Relaxed structures from a DFT study of these cases:
- HfCl4 adsorbed on hydroxylated wurtzite ZnO(0001), with 5.6 bridging OH per nm²
- the reaction HfCl4 → HfCl3* + Cl* on hydroxylated wurtzite ZnO(0001), with 5.6 bridging OH per nm²
- the reaction O-H* + HfCl4 → O-HfCl3* + HCl on hydroxylated wurtzite ZnO(0001), with 5.6 bridging OH per nm²

They can include metastable forms and reference structures, such as a clean host or a free molecule. Learned potentials proposed many of the starting structures, and made any amorphous part.

A slab (Cl4H12HfO54Zn48), relaxed in r2SCAN+rVV10 with the first 54 atoms held:
119
Lattice="11.174 0 0 -5.587 9.677 0 0 0 30" pbc="T T F"
H 0.863 1.576 6
H 6.45 1.576 6
H 0.863 4.802 6
H 6.45 4.802 6
H 0.863 8.027 6
H 6.45 8.027 6
O 0.86 1.577 6.964
O 6.447 1.577 6.964
O 3.672 3.197 6.997
O 9.259 3.197 6.997
O 0.86 4.803 6.964
O 6.447 4.803 6.964
O -1.915 6.423 6.997
O 3.672 6.423 6.997
O 0.86 8.028 6.964
O 6.447 8.029 6.964
O -1.915 9.648 6.997
O 3.672 9.648 6.997
Zn 4.475 1.585 7.592
Zn 10.062 1.585 7.592
Zn 1.898 3.19 7.626
Zn 7.486 3.19 7.626
Zn -1.112 4.81 7.592
Zn 4.475 4.81 7.592
Zn -3.688 6.416 7.626
Zn 1.898 6.416 7.626
Zn -1.112 8.036 7.592
Zn 4.475 8.036 7.592
Zn -3.688 9.642 7.626
Zn 1.898 9.642 7.626
O 4.606 1.587 9.586
O 10.193 1.587 9.586
O 1.752 3.179 9.559
O 7.339 3.179 9.559
O -0.981 4.812 9.586
O 4.606 4.812 9.586
O 1.752 6.405 9.559
O 7.339 6.405 9.559
O -0.981 8.038 9.586
O 4.606 8.038 9.586
O -3.836 9.63 9.559
O 1.752 9.63 9.559
Zn 3.638 3.2 10.166
Zn 9.225 3.2 10.166
Zn -1.949 6.425 10.166
Zn 3.638 6.425 10.166
Zn -1.949 9.651 10.166
Zn 3.638 9.651 10.166
Zn 0.864 1.565 10.272
Zn 6.451 1.565 10.272
Zn 0.864 4.791 10.272
Zn 6.451 4.79 10.272
Zn 0.864 8.016 10.272
Zn 6.451 8.016 10.272
O 3.617 3.155 12.143
O 9.186 3.222 12.141
O 3.619 6.432 12.141
O -1.942 9.602 12.135
O 3.601 9.674 12.125
O 0.882 1.567 12.213
O 6.478 1.597 12.205
O 6.424 4.844 12.203
O -1.942 6.401 12.163
O 0.891 8.033 12.239
O 6.399 8.036 12.197
O 0.872 4.764 12.259
Zn 10.143 1.597 12.723
Zn 4.53 4.794 12.728
Zn 4.591 1.546 12.752
Zn -1.028 4.783 12.834
Zn 7.372 6.456 12.835
Zn -1.001 8.011 12.797
Zn 4.519 8.074 12.799
Zn -3.787 9.607 12.828
Zn 7.389 0.002 12.925
Zn 1.813 3.142 12.926
Zn 7.346 3.232 12.863
Zn 1.802 6.4 12.867
O -0.975 1.689 14.646
O 4.663 1.453 14.677
O 4.454 4.755 14.676
O 4.404 8.15 14.736
O 7.264 3.407 14.814
O -1.01 4.737 14.833
O 7.346 6.548 14.781
O -0.942 7.954 14.78
O -3.75 9.534 14.771
O 7.36 0.036 14.888
O 1.816 6.355 14.868
O 1.851 3.052 14.952
Zn -1.893 9.568 15.317
Zn 0.814 1.41 15.385
Zn 3.795 3.065 15.385
Zn 9.137 3.155 15.396
Zn 0.869 4.713 15.396
Zn 6.291 5.002 15.363
Zn -1.985 6.387 15.38
Zn 3.717 6.441 15.37
Zn 0.918 8.042 15.359
Zn 9.264 0.178 15.576
Zn 6.482 1.729 15.625
Zn 6.238 8.076 15.55
O 5.362 6.371 16.645
O 11.104 0.057 16.686
O 8.37 1.793 16.708
O 5.064 2.604 16.923
O 3.655 0.426 17.275
O -1.914 6.332 17.291
H 4.238 1.235 17.364
H 0.003 0.136 17.642
H 5.346 6.352 17.607
H 8.442 1.884 17.664
H 5.283 3.175 17.666
Cl 0.945 4.603 17.741
Cl 1.126 7.975 17.722
H -1.771 9.516 18.038
Hf -0.695 6.388 18.633
Cl -1.446 8.314 19.874
Cl -1.391 4.778 20.221

A slab (Cl4H12HfO54Zn48), relaxed in r2SCAN+rVV10 with the first 54 atoms held:
119
Lattice="11.174 0 0 -5.587 9.677 0 0 0 30" pbc="T T F"
H 0.863 1.576 6
H 6.45 1.576 6
H 0.863 4.802 6
H 6.45 4.802 6
H 0.863 8.027 6
H 6.45 8.027 6
O 0.86 1.577 6.964
O 6.447 1.577 6.964
O 3.672 3.197 6.997
O 9.259 3.197 6.997
O 0.86 4.803 6.964
O 6.447 4.803 6.964
O -1.915 6.423 6.997
O 3.672 6.423 6.997
O 0.86 8.028 6.964
O 6.447 8.029 6.964
O -1.915 9.648 6.997
O 3.672 9.648 6.997
Zn 4.475 1.585 7.592
Zn 10.062 1.585 7.592
Zn 1.898 3.19 7.626
Zn 7.486 3.19 7.626
Zn -1.112 4.81 7.592
Zn 4.475 4.81 7.592
Zn -3.688 6.416 7.626
Zn 1.898 6.416 7.626
Zn -1.112 8.036 7.592
Zn 4.475 8.036 7.592
Zn -3.688 9.642 7.626
Zn 1.898 9.642 7.626
O 4.606 1.587 9.586
O 10.193 1.587 9.586
O 1.752 3.179 9.559
O 7.339 3.179 9.559
O -0.981 4.812 9.586
O 4.606 4.812 9.586
O 1.752 6.405 9.559
O 7.339 6.405 9.559
O -0.981 8.038 9.586
O 4.606 8.038 9.586
O -3.836 9.63 9.559
O 1.752 9.63 9.559
Zn 3.638 3.2 10.166
Zn 9.225 3.2 10.166
Zn -1.949 6.425 10.166
Zn 3.638 6.425 10.166
Zn -1.949 9.651 10.166
Zn 3.638 9.651 10.166
Zn 0.864 1.565 10.272
Zn 6.451 1.565 10.272
Zn 0.864 4.791 10.272
Zn 6.451 4.79 10.272
Zn 0.864 8.016 10.272
Zn 6.451 8.016 10.272
O 9.175 0.004 12.126
O 3.594 3.222 12.145
O 9.205 3.167 12.128
O -1.994 6.391 12.14
O 3.607 6.439 12.125
O -1.997 9.634 12.134
O 0.919 1.577 12.244
O 6.409 1.56 12.198
O 0.892 4.827 12.238
O 6.451 4.792 12.231
O 0.859 8.026 12.213
O 6.491 7.996 12.231
Zn 4.52 1.584 12.736
Zn 10.184 1.574 12.746
Zn -1.022 4.785 12.711
Zn 4.544 4.832 12.745
Zn -1.043 8.02 12.718
Zn 4.564 8.062 12.666
Zn 7.365 3.144 12.847
Zn 1.792 3.215 12.949
Zn 7.382 6.378 12.946
Zn 1.808 6.458 12.927
Zn -3.795 9.614 12.943
Zn 1.755 9.648 12.899
O -1.102 7.974 14.648
O 4.58 8.156 14.577
O -0.903 1.574 14.692
O 4.414 1.599 14.663
O -1.02 4.713 14.651
O 4.526 4.912 14.696
O 7.356 3.065 14.799
O 1.858 6.547 14.919
O 1.72 9.672 14.851
O 1.784 3.305 14.98
O 7.39 6.28 14.993
O -3.806 9.54 14.959
Zn 9.196 0.03 15.268
Zn 9.232 3.12 15.294
Zn 3.712 3.259 15.398
Zn 6.341 4.63 15.414
Zn 0.777 4.96 15.431
Zn -1.847 6.335 15.368
Zn 3.76 6.573 15.393
Zn -1.891 9.611 15.396
Zn 0.865 1.579 15.511
Zn 6.329 7.927 15.461
Zn 6.218 1.545 15.603
Zn 0.673 8.08 15.571
O 5.367 3.258 16.653
O -0.24 6.268 16.685
O -0.293 9.602 16.674
O 5.071 7.14 16.858
O 9.604 0.013 17.184
O -1.633 2.935 17.209
H 4.396 8.801 17.354
H 5.409 3.2 17.614
H -0.258 6.227 17.648
H -0.276 9.665 17.635
H -1.449 3.762 17.67
H 5.303 6.682 17.672
Cl 1.149 1.508 17.77
Hf 9.734 1.422 18.679
Cl 7.341 1.423 18.955
Cl -0.847 3.3 20.076
Cl 4.808 9.389 20.186

A slab (Cl4H12HfO54Zn48), relaxed in r2SCAN+rVV10 with the first 54 atoms held:
119
Lattice="11.174 0 0 -5.587 9.677 0 0 0 30" pbc="T T F"
H 0.863 1.576 6
H 6.45 1.576 6
H 0.863 4.802 6
H 6.45 4.802 6
H 0.863 8.027 6
H 6.45 8.027 6
O 0.86 1.577 6.964
O 6.447 1.577 6.964
O 3.672 3.197 6.997
O 9.259 3.197 6.997
O 0.86 4.803 6.964
O 6.447 4.803 6.964
O -1.915 6.423 6.997
O 3.672 6.423 6.997
O 0.86 8.028 6.964
O 6.447 8.029 6.964
O -1.915 9.648 6.997
O 3.672 9.648 6.997
Zn 4.475 1.585 7.592
Zn 10.062 1.585 7.592
Zn 1.898 3.19 7.626
Zn 7.486 3.19 7.626
Zn -1.112 4.81 7.592
Zn 4.475 4.81 7.592
Zn -3.688 6.416 7.626
Zn 1.898 6.416 7.626
Zn -1.112 8.036 7.592
Zn 4.475 8.036 7.592
Zn -3.688 9.642 7.626
Zn 1.898 9.642 7.626
O 4.606 1.587 9.586
O 10.193 1.587 9.586
O 1.752 3.179 9.559
O 7.339 3.179 9.559
O -0.981 4.812 9.586
O 4.606 4.812 9.586
O 1.752 6.405 9.559
O 7.339 6.405 9.559
O -0.981 8.038 9.586
O 4.606 8.038 9.586
O -3.836 9.63 9.559
O 1.752 9.63 9.559
Zn 3.638 3.2 10.166
Zn 9.225 3.2 10.166
Zn -1.949 6.425 10.166
Zn 3.638 6.425 10.166
Zn -1.949 9.651 10.166
Zn 3.638 9.651 10.166
Zn 0.864 1.565 10.272
Zn 6.451 1.565 10.272
Zn 0.864 4.791 10.272
Zn 6.451 4.79 10.272
Zn 0.864 8.016 10.272
Zn 6.451 8.016 10.272
O 3.589 3.23 12.126
O 9.177 3.182 12.133
O -1.993 6.448 12.144
O 3.617 6.392 12.128
O 3.593 9.617 12.14
O -1.98 9.665 12.124
O 6.491 1.545 12.231
O 0.859 1.574 12.213
O 0.823 4.786 12.198
O 6.506 4.803 12.243
O 0.865 8.018 12.232
O 6.479 8.053 12.239
Zn 4.564 1.611 12.666
Zn 10.132 1.569 12.719
Zn -1.067 4.81 12.736
Zn 4.597 4.8 12.746
Zn 4.565 8.011 12.711
Zn -1.042 8.057 12.744
Zn 1.779 6.369 12.848
Zn 1.808 0.006 12.927
Zn 1.755 3.197 12.898
Zn 7.379 3.162 12.943
Zn 7.379 6.441 12.949
Zn 1.795 9.604 12.946
O 10.073 1.523 14.648
O 4.579 1.706 14.577
O -1.173 4.825 14.662
O 4.683 4.801 14.692
O 4.566 7.939 14.651
O -1.061 8.138 14.695
O 1.769 6.291 14.801
O 1.858 0.096 14.919
O 1.719 3.22 14.85
O 7.368 3.089 14.959
O 7.371 6.531 14.979
O 1.802 9.507 14.993
Zn 3.607 3.257 15.267
Zn 3.645 6.346 15.297
Zn 3.76 0.122 15.392
Zn 9.284 3.159 15.397
Zn -1.875 6.485 15.4
Zn 0.753 7.856 15.413
Zn 6.365 8.186 15.43
Zn 3.739 9.561 15.367
Zn 6.328 1.477 15.462
Zn 6.452 4.805 15.51
Zn 0.673 1.629 15.571
Zn 0.63 4.77 15.602
O -0.293 3.151 16.674
O -0.225 6.482 16.654
O 5.348 9.494 16.685
O 5.069 0.692 16.858
O 4.011 3.239 17.183
O 3.956 6.161 17.213
H 4.393 2.35 17.353
H -0.276 3.217 17.635
H -0.189 6.425 17.615
H 5.332 9.454 17.647
H 5.302 0.235 17.673
H 4.143 6.987 17.675
Cl 6.735 4.73 17.768
Hf 4.144 4.645 18.68
Cl 1.754 4.642 18.963
Cl 4.744 6.518 20.082
Cl 4.806 2.928 20.18

A slab (Cl4H12HfO54Zn48), relaxed in r2SCAN+rVV10 with the first 54 atoms held:
119
Lattice="11.174 0 0 -5.587 9.677 0 0 0 30" pbc="T T F"
H 0.863 1.576 6
H 6.45 1.576 6
H 0.863 4.802 6
H 6.45 4.802 6
H 0.863 8.027 6
H 6.45 8.027 6
O 0.86 1.577 6.964
O 6.447 1.577 6.964
O 3.672 3.197 6.997
O 9.259 3.197 6.997
O 0.86 4.803 6.964
O 6.447 4.803 6.964
O -1.915 6.423 6.997
O 3.672 6.423 6.997
O 0.86 8.028 6.964
O 6.447 8.029 6.964
O -1.915 9.648 6.997
O 3.672 9.648 6.997
Zn 4.475 1.585 7.592
Zn 10.062 1.585 7.592
Zn 1.898 3.19 7.626
Zn 7.486 3.19 7.626
Zn -1.112 4.81 7.592
Zn 4.475 4.81 7.592
Zn -3.688 6.416 7.626
Zn 1.898 6.416 7.626
Zn -1.112 8.036 7.592
Zn 4.475 8.036 7.592
Zn -3.688 9.642 7.626
Zn 1.898 9.642 7.626
O 4.606 1.587 9.586
O 10.193 1.587 9.586
O 1.752 3.179 9.559
O 7.339 3.179 9.559
O -0.981 4.812 9.586
O 4.606 4.812 9.586
O 1.752 6.405 9.559
O 7.339 6.405 9.559
O -0.981 8.038 9.586
O 4.606 8.038 9.586
O -3.836 9.63 9.559
O 1.752 9.63 9.559
Zn 3.638 3.2 10.166
Zn 9.225 3.2 10.166
Zn -1.949 6.425 10.166
Zn 3.638 6.425 10.166
Zn -1.949 9.651 10.166
Zn 3.638 9.651 10.166
Zn 0.864 1.565 10.272
Zn 6.451 1.565 10.272
Zn 0.864 4.791 10.272
Zn 6.451 4.79 10.272
Zn 0.864 8.016 10.272
Zn 6.451 8.016 10.272
O 9.186 0.002 12.135
O 3.582 3.217 12.139
O 9.186 3.168 12.134
O -1.976 6.383 12.132
O 3.624 6.451 12.128
O -1.993 9.632 12.13
O 6.417 1.586 12.199
O 0.895 4.82 12.243
O 6.456 4.792 12.214
O 0.862 8.016 12.205
O 6.485 7.994 12.234
O 0.896 1.574 12.262
Zn 4.526 1.588 12.717
Zn -1.023 4.772 12.719
Zn 4.557 4.824 12.726
Zn -1.038 8.014 12.708
Zn 4.57 8.069 12.707
Zn 10.157 1.589 12.776
Zn 7.354 3.172 12.905
Zn 7.394 6.365 12.93
Zn 1.821 6.453 12.913
Zn -3.79 9.605 12.928
Zn 1.748 9.652 12.864
Zn 1.79 3.21 12.951
O 4.41 1.597 14.643
O -1.086 7.971 14.636
O 4.595 8.181 14.641
O 10.205 1.603 14.743
O -1.002 4.678 14.659
O 4.523 4.88 14.656
O 1.675 9.67 14.8
O 7.322 3.138 14.857
O 7.446 6.284 14.929
O 1.889 6.534 14.904
O -3.788 9.537 14.948
O 1.773 3.271 15.011
Zn 9.163 0.021 15.273
Zn 0.85 1.553 15.434
Zn 9.19 3.148 15.387
Zn 3.718 3.257 15.381
Zn 0.788 4.962 15.419
Zn -1.823 6.318 15.358
Zn 3.787 6.541 15.376
Zn -1.856 9.604 15.366
Zn 6.376 7.892 15.455
Zn 0.685 8.07 15.544
Zn 6.214 1.584 15.551
Zn 6.287 4.744 15.589
O -0.19 6.332 16.645
O 5.317 3.234 16.683
O 5.355 6.615 16.695
O -0.244 9.638 16.685
O 8.849 0.214 17.189
H 7.906 0.069 17.339
H 5.278 0.012 17.646
H 5.302 3.211 17.645
H -0.29 6.184 17.591
H 5.217 6.875 17.616
Cl 0.758 1.098 17.709
Cl -1.856 3.379 17.683
Hf 9.635 1.037 18.969
Cl 7.299 1.086 19.594
Cl 4.637 8.527 19.731
O -0.872 2.075 20.411
H -0.652 2.745 21.053

A slab (Cl4H12HfO54Zn48), relaxed in r2SCAN+rVV10 with the first 54 atoms held:
119
Lattice="11.174 0 0 -5.587 9.677 0 0 0 30" pbc="T T F"
H 0.863 1.576 6
H 6.45 1.576 6
H 0.863 4.802 6
H 6.45 4.802 6
H 0.863 8.027 6
H 6.45 8.027 6
O 0.86 1.577 6.964
O 6.447 1.577 6.964
O 3.672 3.197 6.997
O 9.259 3.197 6.997
O 0.86 4.803 6.964
O 6.447 4.803 6.964
O -1.915 6.423 6.997
O 3.672 6.423 6.997
O 0.86 8.028 6.964
O 6.447 8.029 6.964
O -1.915 9.648 6.997
O 3.672 9.648 6.997
Zn 4.475 1.585 7.592
Zn 10.062 1.585 7.592
Zn 1.898 3.19 7.626
Zn 7.486 3.19 7.626
Zn -1.112 4.81 7.592
Zn 4.475 4.81 7.592
Zn -3.688 6.416 7.626
Zn 1.898 6.416 7.626
Zn -1.112 8.036 7.592
Zn 4.475 8.036 7.592
Zn -3.688 9.642 7.626
Zn 1.898 9.642 7.626
O 4.606 1.587 9.586
O 10.193 1.587 9.586
O 1.752 3.179 9.559
O 7.339 3.179 9.559
O -0.981 4.812 9.586
O 4.606 4.812 9.586
O 1.752 6.405 9.559
O 7.339 6.405 9.559
O -0.981 8.038 9.586
O 4.606 8.038 9.586
O -3.836 9.63 9.559
O 1.752 9.63 9.559
Zn 3.638 3.2 10.166
Zn 9.225 3.2 10.166
Zn -1.949 6.425 10.166
Zn 3.638 6.425 10.166
Zn -1.949 9.651 10.166
Zn 3.638 9.651 10.166
Zn 0.864 1.565 10.272
Zn 6.451 1.565 10.272
Zn 0.864 4.791 10.272
Zn 6.451 4.79 10.272
Zn 0.864 8.016 10.272
Zn 6.451 8.016 10.272
O 9.175 3.216 12.126
O 3.618 6.381 12.128
O -1.985 6.46 12.139
O 3.6 9.635 12.119
O -1.996 9.674 12.138
O 0.847 1.564 12.206
O 3.603 3.184 12.151
O 0.863 4.79 12.21
O 6.485 4.831 12.229
O 0.872 7.986 12.236
O 6.477 8.017 12.213
O 6.473 1.573 12.259
Zn 10.122 1.593 12.701
Zn -1.041 4.834 12.703
Zn 4.588 4.785 12.749
Zn 4.571 8.016 12.676
Zn -1.042 8.071 12.74
Zn 4.556 1.579 12.771
Zn 1.755 3.168 12.893
Zn 7.377 3.225 12.931
Zn 1.813 6.365 12.905
Zn -3.826 9.642 12.92
Zn 1.797 9.597 12.884
Zn 7.389 6.438 12.974
O 10.018 1.608 14.622
O -1.076 4.887 14.631
O 4.531 7.997 14.589
O 4.592 1.58 14.744
O 4.632 4.717 14.694
O -1.027 8.189 14.69
O 1.699 3.149 14.857
O 7.374 3.26 14.941
O 1.869 6.288 14.899
O 1.812 9.505 14.9
O -3.872 9.671 14.879
O -3.728 6.497 14.969
Zn 6.476 1.552 15.302
Zn 3.593 3.188 15.266
Zn 3.768 6.365 15.339
Zn 3.731 9.608 15.305
Zn 3.584 0.038 15.405
Zn -1.879 3.26 15.354
Zn -1.829 6.524 15.377
Zn 0.784 7.882 15.402
Zn 0.615 1.576 15.572
Zn 0.676 4.763 15.552
Zn 6.37 4.928 15.639
Zn 6.257 8.079 15.601
O 10.849 0.002 16.676
O -0.293 3.247 16.69
O -0.199 6.548 16.664
O 5.293 6.507 16.67
O 6.201 1.07 17.194
O 3.721 3.188 17.241
H -0.432 3.279 17.642
H 5.248 6.342 17.617
H -0.298 6.706 17.608
H 5.191 9.672 17.635
H 6.994 0.791 17.665
H 2.869 3.326 17.672
Cl 3.425 0.122 17.782
Cl 6.561 3.992 18.056
Hf 4.957 2.094 18.512
Cl 6.347 1.094 20.193
Cl 3.398 2.79 20.196

A slab (H12O54Zn48), relaxed in r2SCAN+rVV10 with the first 54 atoms held:
114
Lattice="11.174 0 0 -5.587 9.677 0 0 0 30" pbc="T T F"
H 0.863 1.576 6
H 6.45 1.576 6
H 0.863 4.802 6
H 6.45 4.802 6
H 0.863 8.027 6
H 6.45 8.027 6
O 0.86 1.577 6.964
O 6.447 1.577 6.964
O 3.672 3.197 6.997
O 9.259 3.197 6.997
O 0.86 4.803 6.964
O 6.447 4.803 6.964
O -1.915 6.423 6.997
O 3.672 6.423 6.997
O 0.86 8.028 6.964
O 6.447 8.029 6.964
O -1.915 9.648 6.997
O 3.672 9.648 6.997
Zn 4.475 1.585 7.592
Zn 10.062 1.585 7.592
Zn 1.898 3.19 7.626
Zn 7.486 3.19 7.626
Zn -1.112 4.81 7.592
Zn 4.475 4.81 7.592
Zn -3.688 6.416 7.626
Zn 1.898 6.416 7.626
Zn -1.112 8.036 7.592
Zn 4.475 8.036 7.592
Zn -3.688 9.642 7.626
Zn 1.898 9.642 7.626
O 4.606 1.587 9.586
O 10.193 1.587 9.586
O 1.752 3.179 9.559
O 7.339 3.179 9.559
O -0.981 4.812 9.586
O 4.606 4.812 9.586
O 1.752 6.405 9.559
O 7.339 6.405 9.559
O -0.981 8.038 9.586
O 4.606 8.038 9.586
O -3.836 9.63 9.559
O 1.752 9.63 9.559
Zn 3.638 3.2 10.166
Zn 9.225 3.2 10.166
Zn -1.949 6.425 10.166
Zn 3.638 6.425 10.166
Zn -1.949 9.651 10.166
Zn 3.638 9.651 10.166
Zn 0.864 1.565 10.272
Zn 6.451 1.565 10.272
Zn 0.864 4.791 10.272
Zn 6.451 4.79 10.272
Zn 0.864 8.016 10.272
Zn 6.451 8.016 10.272
O 9.18 3.169 12.109
O -2.005 6.368 12.128
O 3.594 6.454 12.144
O -1.947 9.628 12.128
O 3.606 9.66 12.118
O 0.921 1.574 12.24
O 6.442 1.58 12.207
O 3.59 3.166 12.166
O 6.423 4.867 12.2
O 0.888 8.031 12.22
O 6.454 8.021 12.233
O 0.888 4.798 12.26
Zn 10.167 1.576 12.696
Zn -1.04 4.768 12.724
Zn 4.529 4.814 12.702
Zn -1.031 7.982 12.679
Zn 4.566 1.559 12.789
Zn 7.333 3.232 12.802
Zn 4.552 8.069 12.768
Zn 1.791 6.434 12.932
Zn -3.757 9.604 12.893
Zn 1.799 9.664 12.902
Zn 1.787 3.19 12.984
Zn 7.375 6.423 12.977
O 10.238 1.617 14.619
O 4.423 4.826 14.632
O -1.03 7.84 14.593
O 4.596 1.502 14.746
O 7.259 3.362 14.728
O -1.07 4.604 14.655
O 4.487 8.166 14.706
O 7.366 0.026 14.861
O -3.655 9.549 14.873
O 7.392 6.434 14.97
O 1.782 6.478 14.969
O 1.767 3.188 15.09
Zn 9.109 3.071 15.271
Zn 3.71 6.497 15.331
Zn 0.84 1.427 15.378
Zn 3.748 3.151 15.365
Zn -1.871 6.265 15.4
Zn 0.74 8.13 15.398
Zn -1.763 9.49 15.374
Zn 9.275 0.141 15.518
Zn 6.468 1.728 15.535
Zn 0.697 4.882 15.478
Zn 6.211 4.866 15.529
Zn 6.283 8.048 15.578
O 11.13 0.063 16.71
O 8.365 1.747 16.677
O 5.34 3.21 16.706
O 5.271 6.45 16.697
O -0.528 5.793 16.842
O -0.448 8.974 16.85
H -0.267 6.53 17.405
H -0.118 9.632 17.47
H 8.491 1.906 17.616
H -0.018 0.128 17.668
H 5.259 3.277 17.661
H 5.168 6.433 17.652

A slab (H12O54Zn48), relaxed in r2SCAN+rVV10 with the first 54 atoms held:
114
Lattice="11.174 0 0 -5.587 9.677 0 0 0 30" pbc="T T F"
H 0.863 1.576 6
H 6.45 1.576 6
H 0.863 4.802 6
H 6.45 4.801 6
H 0.863 8.027 6
H 6.45 8.027 6
O 0.86 1.577 6.964
O 6.447 1.577 6.964
O 3.672 3.197 6.997
O 9.259 3.197 6.997
O 0.86 4.803 6.964
O 6.447 4.803 6.964
O -1.915 6.423 6.997
O 3.672 6.423 6.997
O 0.86 8.028 6.964
O 6.447 8.029 6.964
O -1.915 9.648 6.997
O 3.672 9.649 6.997
Zn 4.475 1.585 7.592
Zn 10.062 1.585 7.592
Zn 1.898 3.19 7.625
Zn 7.486 3.19 7.625
Zn -1.112 4.81 7.592
Zn 4.475 4.81 7.592
Zn -3.689 6.416 7.625
Zn 1.899 6.416 7.625
Zn -1.112 8.036 7.592
Zn 4.475 8.036 7.592
Zn -3.689 9.642 7.625
Zn 1.898 9.642 7.625
O 4.606 1.587 9.586
O 10.193 1.587 9.586
O 1.751 3.179 9.559
O 7.339 3.179 9.559
O -0.981 4.812 9.586
O 4.606 4.812 9.586
O 1.752 6.405 9.559
O 7.339 6.405 9.559
O -0.981 8.038 9.586
O 4.606 8.038 9.586
O -3.836 9.63 9.559
O 1.751 9.63 9.559
Zn 3.638 3.2 10.166
Zn 9.225 3.2 10.166
Zn -1.949 6.425 10.166
Zn 3.638 6.425 10.166
Zn -1.949 9.651 10.166
Zn 3.638 9.651 10.166
Zn 0.864 1.565 10.272
Zn 6.451 1.565 10.272
Zn 0.864 4.791 10.272
Zn 6.451 4.79 10.272
Zn 0.864 8.016 10.272
Zn 6.451 8.016 10.272
O 3.568 3.201 12.137
O 9.158 3.207 12.11
O -1.987 6.43 12.112
O 3.585 6.438 12.139
O -2 9.65 12.128
O 3.583 9.658 12.126
O 0.892 1.569 12.241
O 6.466 1.563 12.231
O 0.904 4.796 12.228
O 6.455 4.775 12.224
O 0.9 8.023 12.23
O 6.462 8.007 12.241
Zn 4.555 1.594 12.686
Zn 10.134 1.603 12.669
Zn -1.018 4.804 12.661
Zn 4.542 4.815 12.69
Zn -1.013 8.039 12.675
Zn 4.539 8.054 12.704
Zn 7.387 6.371 12.896
Zn -3.799 9.622 12.926
Zn 1.771 3.192 12.985
Zn 7.372 3.171 12.959
Zn 1.777 6.409 12.98
Zn 1.787 9.637 12.972
O 4.501 1.612 14.614
O 10.116 1.67 14.58
O -1.046 4.835 14.562
O 4.507 4.848 14.622
O -1.043 8.06 14.596
O 4.537 8.122 14.652
O 7.419 6.329 14.897
O 1.756 3.162 15.028
O 7.369 3.17 14.951
O 1.801 6.413 14.983
O -3.799 9.562 14.972
O 1.81 9.648 14.972
Zn 3.69 3.227 15.335
Zn -1.843 6.431 15.292
Zn 3.71 6.479 15.322
Zn -1.863 9.656 15.313
Zn 9.309 0.078 15.374
Zn 9.28 3.261 15.375
Zn 6.337 7.906 15.375
Zn 0.693 1.518 15.451
Zn 6.259 4.77 15.547
Zn 6.254 1.581 15.571
Zn 0.615 4.808 15.639
Zn 0.686 8.045 15.586
O 5.278 0.016 16.692
O 5.262 3.247 16.699
O -0.318 6.498 16.682
O 5.34 6.531 16.671
O 10.665 0.554 16.837
O -0.621 3.596 16.865
H -0.447 2.805 17.389
H 5.374 9.601 17.5
H 5.164 0.013 17.646
H -0.465 6.304 17.612
H 5.265 6.552 17.629
H 5.158 3.274 17.654

A slab (H12O54Zn48), relaxed in r2SCAN+rVV10 with the first 54 atoms held:
114
Lattice="11.174 0 0 -5.587 9.677 0 0 0 30" pbc="T T F"
H 0.863 1.576 6
H 6.45 1.576 6
H 0.863 4.802 6
H 6.45 4.802 6
H 0.863 8.027 6
H 6.45 8.027 6
O 0.86 1.577 6.964
O 6.447 1.577 6.964
O 3.672 3.197 6.997
O 9.259 3.197 6.997
O 0.86 4.803 6.964
O 6.447 4.803 6.964
O -1.915 6.423 6.997
O 3.672 6.423 6.997
O 0.86 8.028 6.964
O 6.447 8.029 6.964
O -1.915 9.648 6.997
O 3.672 9.648 6.997
Zn 4.475 1.585 7.592
Zn 10.062 1.585 7.592
Zn 1.898 3.19 7.626
Zn 7.486 3.19 7.626
Zn -1.112 4.81 7.592
Zn 4.475 4.81 7.592
Zn -3.688 6.416 7.626
Zn 1.898 6.416 7.626
Zn -1.112 8.036 7.592
Zn 4.475 8.036 7.592
Zn -3.688 9.642 7.626
Zn 1.898 9.642 7.626
O 4.606 1.587 9.586
O 10.193 1.587 9.586
O 1.752 3.179 9.559
O 7.339 3.179 9.559
O -0.981 4.812 9.586
O 4.606 4.812 9.586
O 1.752 6.405 9.559
O 7.339 6.405 9.559
O -0.981 8.038 9.586
O 4.606 8.038 9.586
O -3.836 9.63 9.559
O 1.752 9.63 9.559
Zn 3.638 3.2 10.166
Zn 9.225 3.2 10.166
Zn -1.949 6.425 10.166
Zn 3.638 6.425 10.166
Zn -1.949 9.651 10.166
Zn 3.638 9.651 10.166
Zn 0.864 1.565 10.272
Zn 6.451 1.565 10.272
Zn 0.864 4.791 10.272
Zn 6.451 4.79 10.272
Zn 0.864 8.016 10.272
Zn 6.451 8.016 10.272
O 3.591 0.012 12.142
O 3.579 3.21 12.117
O 9.159 3.186 12.146
O 3.608 6.403 12.117
O -1.953 6.451 12.118
O 3.606 9.603 12.142
O 0.858 1.541 12.216
O 0.862 4.798 12.209
O 6.512 4.8 12.227
O 0.894 8.009 12.221
O 6.447 8.051 12.23
O 6.457 1.572 12.266
Zn 10.131 1.563 12.695
Zn -1.039 4.809 12.694
Zn 4.579 4.805 12.686
Zn -1.016 8.078 12.691
Zn 4.533 1.627 12.751
Zn 4.551 7.985 12.789
Zn 1.753 3.169 12.882
Zn 1.811 6.384 12.924
Zn 7.402 6.455 12.867
Zn 1.798 9.612 12.914
Zn 7.363 3.185 12.975
Zn -3.801 9.639 12.975
O 10.04 1.546 14.625
O -1.096 4.831 14.624
O 4.686 4.752 14.591
O -1.002 8.179 14.622
O 4.497 1.766 14.702
O 4.496 7.881 14.729
O 1.666 3.129 14.832
O -3.674 6.532 14.831
O 1.814 6.337 14.887
O 1.803 9.571 14.936
O -3.773 9.648 14.978
O 7.339 3.179 15.077
Zn 9.306 3.197 15.341
Zn -1.798 6.521 15.291
Zn 3.727 9.559 15.325
Zn 3.726 0.081 15.379
Zn 6.303 1.482 15.433
Zn 3.546 3.344 15.354
Zn 6.441 4.959 15.383
Zn 0.639 1.556 15.547
Zn 0.693 4.771 15.506
Zn 3.731 6.206 15.54
Zn 0.765 7.932 15.456
Zn 6.294 8.026 15.602
O -0.297 3.219 16.698
O 5.682 6.336 16.716
O -0.255 6.535 16.668
O 5.291 9.645 16.701
O 5.258 0.269 16.765
O 3.329 4.618 16.879
H 2.543 4.537 17.427
H -0.44 3.251 17.648
H 5.459 6.144 17.63
H -0.401 6.711 17.601
H 5.09 0.541 17.671
H 5.18 9.646 17.655
